Relaxed point defects in Zr2Co17 (P63/mmc)

Each is one defect in a periodic cell, named by the atoms that it adds and removes. Nearby atoms may have rearranged, and its site needn't be the most stable one. Unless it was free, the lattice is the bulk crystal's, which may come from another functional.

One Zr vacancy (Co68Zr7, net moment 112 μB), relaxed in r2SCAN:
75
Lattice="-8.1347 0 0 4.0673 -7.0448 0 0 0 15.9753" pbc="T T T"
Co -6.098 -3.521 0.005
Co -2.036 -3.521 0.005
Co -4.067 -0.003 0.005
Co -2.06 -5.886 0.163
Co 2.06 -5.886 0.163
Co 0 -2.318 0.163
Co -4.067 -2.348 0.899
Zr 0 -4.697 1.987
Co -5.247 -4.466 2.003
Co -2.888 -4.466 2.003
Co -6.491 -2.311 2.003
Co -1.644 -2.311 2.003
Co -5.311 -0.268 2.003
Co -2.823 -0.268 2.003
Zr 0 0 1.969
Co -4.067 -2.348 3.193
Co -2.069 -5.891 3.829
Co 2.069 -5.891 3.829
Co 0 -2.308 3.829
Co 0 -7.036 3.995
Co -2.026 -3.527 3.995
Co 2.026 -3.527 3.995
Co -4.067 -4.698 4.186
Co -6.103 -1.173 4.186
Co -2.032 -1.173 4.186
Co 0 -4.697 4.816
Co -1.237 -6.761 5.991
Co 1.237 -6.761 5.991
Co -2.407 -4.735 5.991
Co 2.407 -4.735 5.991
Co -1.17 -2.593 5.991
Co 1.17 -2.593 5.991
Zr 0 0 5.991
Co 0 -4.697 7.165
Co -4.067 -4.698 7.796
Co -6.103 -1.173 7.796
Co -2.032 -1.173 7.796
Co 0 -7.036 7.987
Co -2.026 -3.527 7.987
Co 2.026 -3.527 7.987
Co -2.069 -5.891 8.152
Co 2.069 -5.891 8.152
Co 0 -2.308 8.152
Co -4.067 -2.348 8.789
Zr 0 -4.697 9.995
Co -5.247 -4.466 9.978
Co -2.888 -4.466 9.978
Co -6.491 -2.311 9.978
Co -1.644 -2.311 9.978
Co -5.311 -0.268 9.978
Co -2.823 -0.268 9.978
Zr 0 0 10.013
Co -4.067 -2.348 11.082
Co -2.06 -5.886 11.818
Co 2.06 -5.886 11.818
Co 0 -2.318 11.818
Co -6.098 -3.521 11.977
Co -2.036 -3.521 11.977
Co -4.067 -0.003 11.977
Co -4.067 -4.721 12.145
Co -6.122 -1.162 12.145
Co -2.013 -1.162 12.145
Co 0 -4.697 12.811
Co -1.241 -6.784 13.978
Co 1.241 -6.784 13.978
Co -2.428 -4.727 13.978
Co 2.428 -4.727 13.978
Co -1.188 -2.578 13.978
Co 1.188 -2.578 13.978
Zr -4.067 -2.348 13.978
Zr 0 0 13.978
Co 0 -4.697 15.145
Co -4.067 -4.721 15.812
Co -6.122 -1.162 15.812
Co -2.013 -1.162 15.812

One Co vacancy (Co67Zr8, net moment 108.2 μB), relaxed in r2SCAN:
75
Lattice="-8.1347 0 0 4.0673 -7.0448 0 0 0 15.9753" pbc="T T T"
Co -2.034 -3.522 0
Co 2.034 -3.522 0
Co -1.977 -5.9 0.161
Co 1.977 -5.9 0.161
Co 0 -2.299 0.151
Co -4.067 -2.342 0.824
Co -5.267 -0.221 1.909
Co -2.868 -0.221 1.909
Zr 0 -4.626 2.018
Co -5.251 -4.477 1.994
Co -2.884 -4.477 1.994
Co -6.437 -2.295 1.981
Co -1.698 -2.295 1.981
Zr 0 -0.01 2.001
Co -4.067 -2.342 3.136
Co -2.057 -5.875 3.806
Co 2.057 -5.875 3.806
Co 0 -2.296 3.816
Co 0 -7.024 3.963
Co -6.102 -3.51 3.987
Co -2.033 -3.51 3.987
Co -6.117 -1.145 4.122
Co -2.017 -1.145 4.122
Co -4.067 -4.717 4.154
Co 0 -4.687 4.822
Zr -4.067 -7.042 5.984
Co -1.242 -6.79 5.976
Co 1.242 -6.79 5.976
Co -2.419 -4.729 5.982
Co 2.419 -4.729 5.982
Co -1.189 -2.557 5.985
Co 1.189 -2.557 5.985
Zr -4.067 -2.343 5.985
Co 0 -4.695 7.152
Co -4.067 -4.724 7.824
Co -6.126 -1.159 7.834
Co -2.008 -1.159 7.834
Co -2.034 -3.522 7.988
Co 2.034 -3.522 7.988
Co -4.067 0 7.988
Co -2.059 -5.886 8.142
Co 2.059 -5.886 8.142
Co 0 -2.321 8.151
Co -4.067 -2.35 8.823
Zr 0 -4.702 9.99
Co -5.257 -4.487 9.99
Co -2.878 -4.487 9.99
Co -6.487 -2.316 9.993
Co -1.648 -2.316 9.993
Co -5.309 -0.255 10
Co -2.825 -0.255 10
Zr 0 -0.003 9.991
Co -4.067 -2.358 11.153
Co 0 -2.328 11.821
Co -2.05 -5.9 11.853
Co 2.05 -5.9 11.853
Co -2.035 -3.535 11.988
Co 2.035 -3.535 11.988
Co -4.067 -0.021 12.013
Co -4.067 -4.749 12.16
Co -6.125 -1.17 12.169
Co -2.01 -1.17 12.169
Co 0 -4.703 12.839
Zr -4.067 -7.035 13.974
Co -2.369 -4.75 13.994
Co 2.369 -4.75 13.994
Co -1.183 -2.568 13.982
Co 1.183 -2.568 13.982
Zr -4.067 -2.419 13.957
Co -1.199 -6.824 14.066
Co 1.199 -6.824 14.066
Co 0 -4.703 15.152
Co -4.067 -4.746 15.824
Co -6.044 -1.144 15.814
Co -2.091 -1.144 15.814
